Relaxed structures from a DFT study of these cases:
- an O vacancy with added 2 H near the interface of amorphous SiO2 on amorphous InGaZnO4 (model 2)
- an O vacancy near the interface of amorphous SiO2 on amorphous InGaZnO4 (model 2)

They can include metastable forms and reference structures, such as a clean host or a free molecule. Learned potentials proposed many of the starting structures, and made any amorphous part.

A periodic cell (Ga20H2In20O149Si35Zn20, charge +4), relaxed in r2SCAN:
246
Lattice="11 0 0 0 11 0 0 0 26.7144" pbc="T T T"
O 3.409 9.061 0.123
O 7.017 1.431 0.206
In 8.306 5.868 0.151
In 0.082 9.001 0.152
Zn 9.013 1.18 0.274
O 7.256 3.994 0.486
Zn 10.582 3.642 0.68
O 6.572 6.979 0.728
O 9.719 10.489 0.854
O 6.72 9.598 1.011
Ga 2.525 10.602 1.122
O 9.72 7.753 1.23
Zn 2.618 7.542 1.267
Zn 6.067 0.437 1.579
O 3.922 6.241 1.695
O 4.203 0.021 1.824
O 9.472 2.411 1.797
Zn 2.231 2.605 1.814
O 1.44 9.202 1.796
O 0.911 4.129 2.041
O 1.531 0.886 2.109
O 9.015 5.326 2.085
In 8.487 9.203 2.264
Zn 10.65 6.513 2.404
Zn 10.509 0.752 2.482
In 7.842 3.437 2.615
In 5.658 6.666 2.647
O 3.528 3.376 2.897
O 1.448 6.859 2.896
O 6.507 1.883 3.19
In 2.808 5.272 3.24
O 7.446 7.634 3.438
Ga 4.479 10.225 3.502
O 8.917 10.827 3.47
O 6.701 5.048 3.643
Ga 1.581 8.578 3.672
O 3.48 8.713 3.703
O 6.311 10.216 3.719
In 0.029 3.634 3.878
Ga 8.436 5.966 3.882
Zn 4.727 2.386 4.006
O 0.117 1.647 4.247
Zn 1.858 0.84 4.357
O 9.075 4.065 4.394
O 4.405 6.263 4.431
O 10.042 6.706 4.404
O 3.803 0.623 4.498
Ga 7.28 0.667 4.473
O 0.862 10.016 4.611
O 1.53 4.657 5.073
Zn 6.863 8.675 5.119
Zn 10.019 0.069 5.156
Ga 5.677 5.138 5.364
Ga 3.676 7.722 5.484
O 1.748 7.772 5.535
O 8.593 1.37 5.597
O 4.513 3.634 5.557
O 5.011 9.023 5.929
O 6.636 6.737 6.106
O 8.311 9.583 6.057
O 6.153 0.976 6.188
Ga 2.73 3.617 6.154
In 0.193 6.361 6.16
O 2.303 1.804 6.266
In 8.995 3.263 6.429
O 6.984 4.224 6.425
In 4.279 0.079 6.519
Ga 1.045 9.492 6.475
O 10.944 10.984 6.927
O 3.971 6.662 7.023
O 9.502 5.324 7.091
O 2.671 9.861 7.234
Zn 7.858 0.403 7.29
Zn 6.128 2.678 7.298
Ga 7.693 5.799 7.341
Ga 0.848 1.495 7.428
O 10.864 3.043 7.396
O 10.833 8.319 7.434
Zn 5.549 7.758 7.489
Ga 9.011 8.837 7.565
O 2.778 4.115 7.906
O 8.031 2.265 8.116
O 1.046 6.1 8.182
Ga 2.956 5.959 8.366
O 8.161 7.411 8.366
O 4.393 0.623 8.566
Zn 0.028 4.49 8.693
O 8.361 10.135 8.762
Zn 3.315 2.515 8.895
O 5.376 3.054 9.02
O 5.399 8.761 9.04
O 1.638 1.445 9.09
O 7.181 5.229 9.09
Ga 0.652 7.816 9.232
In 3.504 9.715 9.161
O 2.568 7.738 9.53
Ga 8.599 2.708 9.795
O 4.162 5.755 9.799
Ga 8.706 6.172 9.822
Ga 5.633 4.637 9.935
O 0.538 9.582 10.021
Zn 9.858 10.554 9.968
O 9.502 4.384 10.127
O 9.937 1.494 10.191
O 10.316 7.077 10.239
In 7.026 8.933 10.289
In 5.244 1.304 10.429
Ga 0.673 1.983 10.539
O 1.041 3.803 10.839
O 3.678 2.626 10.876
O 3.508 10.616 11.044
O 7.34 2.169 11.065
Ga 3.703 7.092 11.102
O 7.883 7.115 11.201
O 6.127 10.616 11.325
O 8.767 9.729 11.49
Ga 2.732 3.908 11.676
O 5.841 4.752 11.785
O 5.312 7.854 11.845
In 1.585 10.124 11.753
Zn 10.586 4.682 11.889
O 0.916 1.099 12.119
O 2.959 5.703 12.21
In 7.748 0.433 12.342
In 9.655 7.942 12.252
O 2.725 8.285 12.262
Zn 6.85 3.363 12.635
In 4.45 9.66 12.707
In 6.684 6.418 12.782
O 10.768 6.29 12.861
Zn 1.448 7.078 13.112
O 0.319 9.047 13.342
O 6.292 1.745 13.462
O 10.309 3.38 13.548
O 2.602 3.463 13.477
O 8.032 4.685 13.52
O 2.453 10.497 13.818
O 8.948 0.672 13.918
In 0.98 2.104 13.907
O 8.165 7.575 13.879
In 3.501 5.171 14.2
O 5.563 10.404 14.253
Si 9.147 4.016 14.501
O 5.282 6.326 14.471
Si 1.152 9.867 14.504
Si 5.672 0.936 14.726
O 0.186 0.085 15.031
O 4.239 1.611 15.116
O 2.19 6.552 15.077
Si 9.548 10.96 15.189
Si 8.206 8.096 15.402
O 9.048 9.457 15.445
O 8.312 3.011 15.478
O 9.885 4.962 15.629
O 1.708 2.451 15.773
Si 5.325 7.3 15.793
O 4.032 8.28 15.835
O 1.446 8.964 15.826
O 6.662 8.157 15.927
Si 3.269 2.482 16.018
O 6.61 1.105 16.069
O 3.937 4.068 16.114
Si 2.502 7.785 16.068
Si 7.989 1.819 16.508
O 8.942 7.19 16.539
O 9.216 0.765 16.563
Si 9.456 5.741 16.945
O 5.117 6.277 17.053
Si 4.688 4.775 17.411
O 3.412 2.043 17.583
O 2.372 7.428 17.684
O 5.964 3.946 17.873
O 8.391 5.016 17.936
O 7.96 2.39 18.045
O 10.752 5.941 17.986
O 0.975 0.819 18.235
Si 7.443 3.836 18.5
Si 2.249 1.815 18.628
O 3.672 4.809 18.673
O 10.424 9.613 18.938
O 1.494 3.116 19.216
Si 2.52 7.871 19.189
Si 0.08 0.078 19.311
Si 10.783 6.185 19.54
O 2.97 9.384 19.457
O 3.095 1.079 19.829
O 0.901 7.628 19.857
O 9.816 0.759 20.098
O 7.399 3.975 20.13
O 9.619 7.209 20.126
Si 10.505 8.557 20.122
Si 3.768 5.348 20.184
O 3.337 6.915 20.16
Si 2.713 10.659 20.427
O 0.213 5.006 20.497
O 1.087 10.672 20.575
Si 1.332 3.804 20.657
O 5.236 5.333 20.798
O 2.72 4.507 21.092
Si 6.527 4.553 21.358
Si 9.446 0.196 21.541
O 10.192 9.437 21.582
O 0.85 2.691 21.707
O 7.945 10.569 21.663
O 3.472 10.467 21.827
O 7.366 5.688 22.178
O 6.009 3.336 22.289
H 10.543 9.141 22.457
O 9.972 1.11 22.712
O 5.753 9.485 22.681
H 5.451 8.577 22.875
Si 7.412 9.671 22.89
Si 0.134 2.266 23.098
Si 4.401 10.673 23.094
O 5.239 1.009 23.228
O 8.065 8.161 23.255
O 9.667 6.067 23.487
Si 8.069 6.27 23.498
Si 5.464 2.623 23.623
O 10.474 3.589 23.713
O 1.174 1.504 24.057
O 4.025 3.145 24.168
O 7.961 10.344 24.243
O 1.093 5.663 24.265
O 3.766 9.969 24.344
Si 10.59 5.064 24.416
O 3.221 7.385 24.709
O 10.376 9.037 24.729
O 6.588 2.803 24.759
Si 8.821 9.027 24.766
O 7.421 5.965 24.879
Si 2.149 6.291 25.351
O 5.553 8.512 25.429
Si 3.922 8.695 25.394
Si 1.136 1.402 25.71
Si 3.551 3.471 25.713
O 3.022 4.985 25.833
O 8.081 8.318 25.948
O 10.07 4.977 25.951
O 10.721 2.002 26.184
O 2.342 2.464 26.221
O 1.51 10.914 26.212
Si 6.435 2.864 26.4
O 1.335 7.089 26.492
O 4.823 3.081 26.646
Si 6.592 8.396 26.678

A periodic cell (Ga20H2In20O149Si35Zn20, charge +4), relaxed in r2SCAN:
246
Lattice="11 0 0 0 11 0 0 0 26.7144" pbc="T T T"
In 10.975 9.052 0.174
Zn 8.986 1.282 0.317
O 6.97 1.625 0.271
In 8.435 6.062 0.475
O 7.231 4.176 0.571
O 6.544 6.969 0.707
Zn 10.596 3.694 0.755
O 6.712 9.6 0.751
O 9.642 10.566 0.934
Ga 2.446 10.635 1.013
Zn 5.863 0.355 1.076
Zn 2.58 7.587 1.191
O 9.569 7.817 1.29
O 4.162 0.02 1.73
O 3.877 6.307 1.703
Zn 2.264 2.623 1.785
O 1.402 9.237 1.772
O 9.47 2.483 1.892
O 1.547 0.909 2.103
O 0.955 4.142 2.083
O 9.098 5.366 2.305
In 8.312 9.342 2.286
Zn 10.509 0.775 2.489
Zn 10.583 6.72 2.599
In 7.832 3.491 2.7
In 5.615 6.689 2.67
O 3.517 3.404 2.928
O 1.419 6.921 2.93
In 2.752 5.296 3.216
O 6.536 2.008 3.346
O 7.4 7.67 3.426
Ga 4.535 10.275 3.416
O 8.925 10.873 3.534
O 6.368 10.227 3.644
O 6.695 5.101 3.695
Ga 1.656 8.638 3.653
O 3.546 8.752 3.677
In 10.991 3.641 3.872
Zn 4.752 2.435 4.012
Ga 8.397 6.015 4.04
Zn 1.901 0.86 4.3
O 0.146 1.66 4.255
O 3.853 0.633 4.456
Ga 7.313 0.721 4.47
O 9.089 4.117 4.524
O 4.382 6.26 4.452
O 9.972 6.832 4.561
O 0.928 10.042 4.616
O 1.506 4.676 5.097
Zn 6.878 8.718 5.114
Zn 10.061 0.113 5.172
Ga 5.669 5.148 5.404
Ga 3.707 7.724 5.501
O 4.524 3.643 5.593
O 1.798 7.786 5.551
O 8.626 1.389 5.656
O 5.043 9.017 5.94
Ga 2.729 3.618 6.138
O 6.705 6.744 6.092
O 8.314 9.588 6.091
O 6.184 0.95 6.202
O 2.341 1.793 6.237
In 0.232 6.353 6.201
In 4.297 0.079 6.489
In 9.033 3.269 6.512
O 6.989 4.24 6.474
Ga 1.092 9.486 6.469
O 10.979 10.966 6.931
O 4.045 6.654 7.06
O 9.539 5.331 7.207
O 2.715 9.855 7.246
Zn 7.894 0.391 7.295
Zn 6.168 2.655 7.297
Ga 0.889 1.484 7.404
O 10.926 3.047 7.436
Ga 7.719 5.806 7.368
O 10.884 8.304 7.447
Zn 5.617 7.78 7.486
Ga 9.066 8.829 7.56
O 2.828 4.078 7.904
O 8.05 2.254 8.169
O 1.124 6.093 8.213
Ga 3.029 5.905 8.379
O 8.187 7.436 8.402
O 4.472 0.59 8.568
Zn 3.403 2.458 8.844
Zn 0.112 4.468 8.768
O 8.433 10.129 8.779
O 1.726 1.391 9.037
O 5.474 3.008 9.058
O 7.205 5.258 9.117
O 5.455 8.737 9.068
Ga 0.711 7.791 9.238
In 3.561 9.701 9.161
O 2.642 7.72 9.599
Ga 8.643 2.659 9.849
Ga 8.765 6.137 9.832
O 4.148 5.631 9.878
Ga 5.696 4.598 9.957
O 0.592 9.543 10.019
Zn 9.935 10.559 9.98
O 10.031 1.489 10.093
O 9.517 4.349 10.204
O 10.368 7.049 10.242
In 7.152 8.931 10.218
In 5.315 1.261 10.442
Ga 0.761 1.975 10.459
O 3.702 2.551 10.826
O 1.107 3.807 10.774
Ga 3.7 7.058 11.137
O 3.553 10.572 11.067
O 7.445 2.057 11.173
O 7.941 7.112 11.205
O 6.184 10.548 11.353
O 8.842 9.74 11.518
Ga 2.83 3.924 11.571
O 5.977 4.659 11.806
In 1.618 10.088 11.761
O 5.324 7.747 11.852
O 0.906 1.047 12.009
Zn 10.64 4.578 11.953
In 9.727 7.907 12.238
O 2.982 5.679 12.251
O 2.749 8.3 12.382
In 7.769 0.321 12.481
In 4.563 9.573 12.64
Zn 6.965 3.283 12.719
In 6.737 6.367 12.752
O 10.814 6.237 12.867
Zn 1.52 6.952 13.142
O 2.828 3.33 13.341
O 0.271 9.101 13.31
O 10.512 3.196 13.54
O 6.338 1.687 13.589
O 8.185 4.445 13.707
In 1.315 1.923 13.81
O 8.219 7.518 13.856
O 2.222 10.769 13.9
In 3.586 4.99 14.228
O 8.592 0.074 14.34
O 5.476 10.355 14.264
O 5.389 6.138 14.445
Si 1.069 9.852 14.529
Si 9.379 3.755 14.567
Si 5.66 0.846 14.807
O 2.239 6.372 15.036
O 0.046 10.87 15.307
O 4.293 1.525 15.367
Si 8.177 7.804 15.436
O 8.71 2.569 15.52
O 4.066 8.193 15.521
Si 9.496 10.493 15.464
O 1.774 2.478 15.696
O 10.094 4.675 15.733
Si 5.344 7.22 15.684
O 1.498 8.812 15.682
O 6.638 8.143 15.819
Si 2.583 7.672 15.928
O 9.213 8.976 15.869
O 6.657 0.902 16.132
Si 3.261 2.398 16.218
O 3.967 3.969 16.232
O 8.523 6.596 16.44
Si 8.006 1.61 16.569
O 9.178 0.355 16.99
Si 9.539 5.497 16.981
O 5.082 6.293 16.994
Si 4.81 4.768 17.409
O 2.615 7.402 17.532
O 6.226 4.059 17.619
O 3.143 1.934 17.774
O 10.736 6.218 17.858
O 0.462 1.272 17.996
O 7.904 2.218 18.049
O 8.767 4.672 18.145
Si 10.208 0.373 18.398
Si 7.526 3.713 18.501
Si 1.82 1.857 18.693
O 3.943 4.727 18.758
O 10.702 9.866 18.76
Si 2.71 7.979 19.005
O 3.144 9.507 19.241
O 1.415 3.309 19.267
Si 0.019 6.537 19.378
O 1.085 7.812 19.5
O 9.44 0.899 19.728
O 2.206 0.911 19.94
O 3.521 7.025 19.988
O 7.244 3.784 20.078
O 9.977 7.641 20.145
Si 3.892 5.465 20.192
Si 0.012 9.196 20.231
O 0.308 5.351 20.381
H 9.111 7.505 20.548
Si 2.652 10.474 20.481
Si 1.332 4.09 20.666
O 5.325 5.456 20.89
O 1.339 9.705 21.033
O 2.761 4.726 21.069
Si 9.312 0.352 21.258
Si 6.586 4.564 21.322
O 9.941 9.851 21.277
O 3.73 10.694 21.637
O 7.779 10.935 21.666
O 0.808 3.15 21.832
O 7.708 5.686 21.799
O 9.899 1.422 22.304
O 6.096 3.457 22.376
O 5.81 9.633 22.753
Si 7.364 9.896 22.811
Si 10.939 2.472 23.01
O 8.113 8.254 23.017
Si 4.564 10.678 23.006
Si 7.807 6.523 23.175
O 5.217 1.125 23.352
Si 5.466 2.716 23.667
O 10.162 3.689 23.761
O 9.173 6.14 23.913
O 0.918 1.666 24.018
O 6.438 6.269 23.954
O 4.025 3.302 24.16
O 3.723 10.023 24.213
O 8.063 10.304 24.225
O 0.771 5.754 24.318
H 5.913 6.97 24.381
Si 10.293 5.112 24.533
O 2.951 7.456 24.63
Si 8.813 8.897 24.606
O 6.56 2.994 24.837
O 10.336 8.891 24.892
Si 3.752 8.748 25.232
Si 1.923 6.362 25.32
O 5.358 8.327 25.389
Si 1.037 1.512 25.648
Si 3.479 3.588 25.671
O 7.921 8.053 25.659
O 2.837 5.065 25.768
O 9.902 5 26.112
O 1.394 0.019 26.163
O 2.305 2.518 26.16
O 10.668 2.109 26.261
Si 6.379 3.077 26.46
Si 6.518 8.313 26.524
O 1.203 7.113 26.555
O 4.749 3.279 26.667
O 3.285 9.137 26.704

A periodic cell (Ga20H2In20O149Si35Zn20, charge +4), relaxed in r2SCAN:
246
Lattice="11 0 0 0 11 0 0 0 26.7144" pbc="T T T"
O 3.302 9.108 0.006
In 0.039 9.046 0.171
Zn 9.07 1.225 0.332
In 8.33 5.939 0.263
O 7.28 3.952 0.511
O 6.591 7.053 0.737
Zn 10.594 3.666 0.754
O 6.808 9.661 0.881
O 9.738 10.545 1.001
Ga 2.526 10.611 1.053
Zn 2.621 7.594 1.218
O 9.632 7.759 1.216
Zn 6.072 0.462 1.44
O 3.917 6.306 1.711
Zn 2.257 2.597 1.795
O 1.443 9.219 1.796
O 4.239 10.994 1.754
O 9.489 2.423 1.88
O 0.946 4.12 2.093
O 1.594 0.872 2.155
O 9.033 5.324 2.155
In 8.429 9.229 2.281
Zn 10.624 6.587 2.438
Zn 10.543 0.72 2.516
In 7.836 3.441 2.643
In 5.657 6.687 2.658
O 3.562 3.394 2.869
O 1.432 6.872 2.902
O 6.522 1.832 3.122
In 2.789 5.277 3.203
Ga 4.508 10.219 3.434
O 7.445 7.621 3.457
O 8.902 10.8 3.544
O 6.701 5.041 3.652
Ga 1.62 8.585 3.657
O 3.514 8.71 3.71
O 6.331 10.162 3.705
In 0.02 3.606 3.893
Ga 8.438 5.961 3.932
Zn 4.744 2.369 3.959
Zn 1.892 0.81 4.302
O 0.134 1.621 4.269
Ga 7.303 0.639 4.444
O 9.081 4.07 4.445
O 4.405 6.238 4.448
O 3.845 0.604 4.46
O 10.035 6.724 4.456
O 0.894 10.001 4.618
O 1.541 4.639 5.08
Zn 6.871 8.669 5.131
Zn 10.036 0.076 5.177
Ga 5.689 5.116 5.366
O 4.551 3.59 5.542
Ga 3.699 7.696 5.498
O 1.781 7.754 5.547
O 8.593 1.376 5.605
O 5.028 8.992 5.964
Ga 2.76 3.582 6.117
O 6.668 6.72 6.109
O 8.302 9.575 6.101
O 6.166 0.947 6.168
O 2.337 1.766 6.234
In 0.233 6.332 6.164
O 6.998 4.215 6.448
In 4.292 0.049 6.488
In 9.011 3.246 6.464
Ga 1.073 9.466 6.47
O 10.959 10.951 6.933
O 4.005 6.641 7.061
O 9.532 5.309 7.157
O 2.691 9.844 7.247
Zn 7.872 0.375 7.275
Zn 6.151 2.642 7.278
Ga 0.875 1.471 7.391
O 10.902 3.03 7.391
Ga 7.713 5.79 7.352
O 10.868 8.284 7.441
Zn 5.583 7.743 7.502
Ga 9.055 8.818 7.571
O 2.851 4.054 7.877
O 8.04 2.231 8.141
O 1.1 6.065 8.2
Ga 3.001 5.875 8.373
O 8.186 7.411 8.392
O 4.462 0.571 8.563
Zn 0.026 4.473 8.707
Zn 3.386 2.437 8.837
O 8.405 10.117 8.781
O 1.7 1.393 9.033
O 5.469 2.994 9.045
O 7.189 5.243 9.101
O 5.431 8.71 9.082
Ga 0.691 7.772 9.234
In 3.541 9.683 9.158
O 2.615 7.705 9.597
Ga 8.619 2.647 9.826
Ga 8.738 6.134 9.832
Ga 5.678 4.587 9.945
O 4.127 5.619 9.871
O 0.561 9.528 10.018
Zn 9.911 10.554 9.977
O 10.01 1.483 10.082
O 9.5 4.34 10.177
O 10.35 7.033 10.242
In 7.125 8.933 10.227
In 5.302 1.256 10.433
Ga 0.736 1.979 10.456
O 3.695 2.549 10.815
O 1.092 3.797 10.795
Ga 3.684 7.05 11.13
O 3.527 10.564 11.059
O 7.429 2.055 11.164
O 7.922 7.112 11.203
O 6.159 10.549 11.357
O 8.816 9.739 11.52
Ga 2.816 3.914 11.569
O 5.967 4.659 11.792
In 1.592 10.09 11.752
Zn 10.632 4.583 11.942
O 5.303 7.743 11.858
O 0.878 1.051 12.009
O 2.968 5.672 12.246
In 9.711 7.91 12.235
O 2.722 8.295 12.374
In 7.746 0.324 12.48
In 4.532 9.57 12.641
Zn 6.954 3.287 12.71
In 6.729 6.361 12.752
O 10.794 6.238 12.867
Zn 1.504 6.942 13.129
O 2.826 3.32 13.341
O 0.24 9.121 13.302
O 6.313 1.7 13.586
O 10.494 3.224 13.565
O 8.162 4.468 13.7
In 1.293 1.933 13.808
O 8.217 7.515 13.863
O 2.206 10.772 13.894
In 3.575 4.989 14.218
O 8.595 0.12 14.331
O 5.447 10.369 14.255
O 5.378 6.135 14.434
Si 1.048 9.859 14.52
Si 9.352 3.789 14.579
Si 5.634 0.857 14.802
O 2.222 6.365 15.027
O 0.038 10.88 15.314
O 4.276 1.538 15.382
Si 8.159 7.824 15.439
O 8.66 2.612 15.528
O 4.045 8.194 15.482
Si 9.482 10.524 15.461
O 1.757 2.489 15.696
Si 5.329 7.231 15.66
O 1.474 8.806 15.663
O 10.043 4.708 15.765
O 6.613 8.165 15.791
Si 2.567 7.674 15.904
O 9.181 9.01 15.866
O 6.637 0.901 16.122
Si 3.241 2.415 16.224
O 3.946 3.988 16.234
O 8.491 6.637 16.476
Si 7.97 1.633 16.566
O 9.161 0.4 16.982
Si 9.483 5.517 17.022
O 5.084 6.31 16.976
Si 4.775 4.799 17.41
O 2.619 7.419 17.509
O 6.162 4.062 17.686
O 3.12 1.976 17.789
O 10.671 6.22 17.926
O 0.439 1.346 17.985
O 7.844 2.224 18.053
O 8.699 4.682 18.172
Si 10.188 0.441 18.387
Si 7.475 3.708 18.537
Si 1.793 1.914 18.702
O 3.894 4.808 18.75
O 10.668 9.921 18.733
Si 2.686 8.021 18.973
O 3.053 9.569 19.198
O 1.421 3.371 19.292
Si 0.01 6.56 19.43
O 1.079 7.821 19.472
O 9.439 1.008 19.715
O 2.136 0.953 19.951
O 3.575 7.131 19.96
O 7.223 3.753 20.132
Si 3.908 5.567 20.172
O 9.984 7.696 20.211
Si 10.931 9.255 20.213
O 0.288 5.376 20.446
Si 2.568 10.5 20.46
Si 1.375 4.154 20.693
H 9.226 7.585 20.8
O 5.354 5.484 20.863
O 1.254 9.734 21.024
O 2.776 4.859 21.067
O 9.825 9.939 21.191
Si 9.333 0.477 21.253
Si 6.406 4.382 21.364
O 3.649 10.683 21.616
O 7.811 0.304 21.836
O 0.991 3.181 21.887
O 5.69 3.231 22.211
O 10.102 1.437 22.281
O 7.467 5.222 22.294
O 5.819 9.775 22.689
Si 7.33 10.185 22.877
Si 0.138 2.437 23.031
Si 4.448 10.61 23
O 8.273 8.866 23.116
O 4.99 1.052 23.497
Si 5.261 2.638 23.648
Si 8.002 5.657 23.707
O 9.545 6.045 23.684
O 10.341 3.614 23.818
O 1.084 1.613 24.05
O 3.625 9.854 24.14
O 3.91 3.327 24.218
O 1.065 5.631 24.334
Si 10.58 5.052 24.54
O 7.798 10.671 24.491
O 6.498 2.924 24.678
O 3.19 7.313 24.742
Si 8.793 9.16 24.658
O 10.311 9.321 24.937
O 7.252 5.698 25.042
H 7.394 0.277 25.168
Si 3.853 8.707 25.278
Si 2.107 6.297 25.419
O 5.474 8.557 25.441
Si 1.095 1.459 25.688
O 8.003 8.264 25.715
Si 3.505 3.527 25.783
O 2.935 5.009 26.018
O 10.059 5.003 26.074
O 10.704 2.063 26.239
O 1.46 10.986 26.219
O 2.317 2.483 26.266
Si 6.433 2.912 26.33
O 1.264 7.111 26.53
O 4.824 3.085 26.648
Si 6.594 8.421 26.582
O 7.044 1.404 26.692

A periodic cell (Ga20H2In20O149Si35Zn20, charge +4), relaxed in r2SCAN:
246
Lattice="11 0 0 0 11 0 0 0 26.7144" pbc="T T T"
In 10.922 9.045 0.015
Zn 9.005 1.228 0.326
O 6.979 1.551 0.263
In 8.524 5.976 0.404
O 7.287 4.115 0.556
O 6.66 6.925 0.622
Zn 10.724 3.54 0.832
O 6.708 9.542 0.778
O 9.66 10.522 0.943
Ga 2.435 10.549 1.023
Zn 5.901 0.298 1.172
Zn 2.546 7.534 1.18
O 9.604 7.759 1.192
O 3.908 6.288 1.655
O 1.346 9.168 1.728
O 4.147 10.988 1.73
O 9.489 2.411 1.897
Zn 2.357 2.509 1.913
O 1.543 0.841 2.096
O 1.044 4.051 2.161
In 8.359 9.283 2.241
O 9.114 5.343 2.295
Zn 10.522 0.714 2.507
Zn 10.611 6.682 2.531
In 5.669 6.646 2.586
In 7.885 3.466 2.71
O 3.654 3.404 2.884
O 1.441 6.869 2.913
In 2.801 5.262 3.192
O 6.567 1.979 3.319
O 7.419 7.654 3.393
Ga 4.51 10.253 3.426
O 8.921 10.816 3.53
Ga 1.621 8.607 3.623
O 6.346 10.22 3.627
O 6.726 5.085 3.676
O 3.506 8.743 3.67
In 0.04 3.617 3.941
Zn 4.804 2.412 4.044
Ga 8.429 6.008 4.005
O 0.154 1.623 4.265
Ga 7.327 0.684 4.448
Zn 1.894 0.815 4.354
O 4.414 6.26 4.408
O 3.846 0.629 4.46
O 9.12 4.102 4.52
O 10.002 6.827 4.522
O 0.905 10.011 4.603
O 1.552 4.67 5.102
Zn 6.878 8.702 5.083
Zn 10.043 0.074 5.179
Ga 5.688 5.158 5.377
Ga 3.705 7.711 5.462
O 1.792 7.774 5.538
O 8.622 1.373 5.642
O 4.548 3.642 5.6
O 5.037 9.013 5.909
O 6.704 6.751 6.081
O 8.306 9.583 6.075
O 6.175 0.96 6.19
Ga 2.755 3.617 6.152
In 0.234 6.361 6.19
O 2.348 1.794 6.251
In 4.305 0.069 6.494
In 9.02 3.259 6.505
O 7.001 4.247 6.457
Ga 1.094 9.472 6.46
O 10.989 10.961 6.924
O 4.034 6.653 7.034
O 9.544 5.333 7.19
O 2.713 9.855 7.24
Zn 7.869 0.399 7.289
Zn 6.148 2.676 7.286
Ga 0.884 1.484 7.408
O 10.921 3.049 7.415
Ga 7.723 5.816 7.355
O 10.875 8.307 7.439
Zn 5.599 7.785 7.466
Ga 9.057 8.837 7.552
O 2.834 4.088 7.912
O 8.032 2.261 8.162
O 1.117 6.101 8.207
Ga 3.022 5.92 8.371
O 8.185 7.44 8.388
O 4.462 0.604 8.569
Zn 0.074 4.489 8.739
O 8.415 10.139 8.765
Zn 3.388 2.465 8.851
O 1.709 1.406 9.048
O 5.445 8.754 9.045
O 5.465 3.026 9.055
O 7.199 5.268 9.103
Ga 0.697 7.802 9.236
In 3.55 9.714 9.162
O 2.627 7.737 9.592
Ga 8.625 2.679 9.843
Ga 8.748 6.157 9.83
O 4.144 5.66 9.871
Ga 5.688 4.62 9.951
O 0.564 9.557 10.013
Zn 9.909 10.579 9.974
O 10.015 1.509 10.073
O 9.507 4.367 10.194
O 10.356 7.06 10.241
In 7.126 8.955 10.215
In 5.305 1.292 10.443
Ga 0.737 2.006 10.46
O 3.692 2.574 10.829
O 1.095 3.83 10.786
Ga 3.682 7.076 11.136
O 3.525 10.591 11.063
O 7.436 2.085 11.177
O 7.925 7.14 11.197
O 6.155 10.572 11.344
O 8.809 9.768 11.512
Ga 2.816 3.94 11.582
In 1.587 10.126 11.748
O 5.984 4.686 11.793
Zn 10.634 4.618 11.95
O 5.303 7.775 11.851
O 0.87 1.086 12.017
In 9.71 7.94 12.233
O 2.971 5.698 12.255
O 2.715 8.322 12.373
In 7.727 0.346 12.48
In 4.522 9.591 12.645
Zn 6.978 3.326 12.727
In 6.729 6.393 12.749
O 10.799 6.277 12.871
Zn 1.509 6.971 13.15
O 0.228 9.168 13.287
O 2.821 3.348 13.352
O 6.277 1.747 13.573
O 10.52 3.285 13.579
O 8.186 4.516 13.707
In 1.29 1.963 13.819
O 8.211 7.546 13.861
O 2.202 10.806 13.89
In 3.564 5.013 14.242
O 5.452 10.407 14.239
O 8.587 0.163 14.325
O 5.381 6.144 14.43
Si 1.04 9.894 14.509
Si 9.38 3.855 14.595
Si 5.612 0.897 14.79
O 2.225 6.398 15.054
O 0.028 10.911 15.307
O 4.252 1.546 15.404
Si 8.15 7.845 15.44
O 4.049 8.23 15.417
Si 9.473 10.55 15.447
O 8.689 2.655 15.517
Si 5.316 7.253 15.646
O 1.466 8.835 15.639
O 1.742 2.51 15.712
O 10.071 4.773 15.787
O 6.604 8.18 15.792
Si 2.581 7.728 15.903
O 9.17 9.039 15.855
O 6.631 0.944 16.092
Si 3.221 2.429 16.25
O 3.928 3.997 16.258
Si 7.965 1.673 16.527
O 8.485 6.666 16.482
O 9.141 0.425 16.965
O 5.016 6.342 16.957
Si 9.505 5.58 17.052
Si 4.804 4.815 17.397
O 6.243 4.141 17.537
O 2.673 7.556 17.505
O 3.083 1.982 17.816
O 0.415 1.341 17.97
O 7.83 2.247 18.015
O 10.625 6.341 17.998
O 8.748 4.687 18.169
Si 10.132 0.491 18.378
Si 7.489 3.745 18.475
Si 1.745 1.934 18.715
O 4.028 4.74 18.798
O 10.518 9.959 18.833
Si 2.762 7.981 19.029
O 1.381 3.382 19.325
O 3.01 9.546 19.367
Si 0.049 6.59 19.508
O 1.288 7.583 19.606
O 9.41 1.123 19.688
O 3.84 7.141 19.867
O 2.028 0.952 19.967
O 7.161 3.762 20.043
Si 3.977 5.565 20.189
O 10.054 7.792 20.354
Si 10.642 9.435 20.371
O 0.129 5.331 20.482
Si 2.407 10.509 20.52
Si 1.318 4.209 20.709
O 2.695 5.005 20.991
O 5.332 5.414 21.024
H 9.357 7.602 21.017
O 1.049 9.773 21.063
Si 9.169 0.7 21.235
O 9.511 10.1 21.299
Si 6.599 4.49 21.361
O 7.608 0.765 21.696
O 3.432 10.796 21.744
O 7.793 5.431 21.948
O 1.021 3.255 21.952
O 10.056 1.557 22.236
O 6.072 3.3 22.337
O 5.808 9.773 22.395
Si 6.91 10.887 22.835
Si 4.449 10.506 22.915
Si 0.112 2.489 23.042
O 8.371 7.898 22.991
Si 7.858 6.357 23.289
O 5.544 0.9 23.372
Si 5.558 2.646 23.689
O 10.285 3.587 23.879
O 6.398 6.178 23.944
O 7.93 10.34 23.932
O 1.03 1.582 24.017
O 4.058 2.993 24.162
O 3.755 9.906 24.197
O 0.748 5.744 24.288
O 9.007 5.806 24.278
Si 8.717 8.904 24.289
H 5.913 6.909 24.356
O 2.999 7.366 24.612
Si 10.351 4.992 24.667
O 10.216 9.091 24.743
O 6.643 2.93 24.836
Si 1.946 6.28 25.277
Si 3.781 8.642 25.261
O 5.376 8.284 25.388
O 7.915 8.203 25.529
O 2.849 4.932 25.634
Si 1.078 1.408 25.651
Si 3.498 3.454 25.655
O 1.412 10.903 26.141
O 2.352 2.395 26.181
O 10.713 1.999 26.265
O 10.132 4.888 26.275
Si 6.424 3.016 26.474
O 1.233 7.05 26.503
Si 6.592 8.3 26.471
O 4.797 3.243 26.631
O 3.297 9.071 26.706
